Relaxed surfaces of Nb2Se (P4/nmm)

Miller indices refer to the conventional cell with roughly a = 3.4 Å, c = 10.1 Å. A slab's termination, or an adsorbate's site, needn't be the most stable one. Unless it was free, the lattice is the bulk crystal's, which may come from another functional.

A (001) slab (8 Nb and 4 Se atoms), relaxed in r2SCAN:
12
Lattice="3.3967 0 0 0 3.3967 0 0 0 32.1533" pbc="T T F"
Se 0.849 0.849 7.382
Nb 2.548 2.548 8.565
Nb 0.849 0.849 10.217
Nb 2.548 2.548 11.73
Nb 0.849 0.849 13.394
Se 2.548 2.548 14.565
Se 0.849 0.849 17.589
Nb 2.548 2.548 18.76
Nb 0.849 0.849 20.423
Nb 2.548 2.548 21.936
Nb 0.849 0.849 23.588
Se 2.548 2.548 24.772
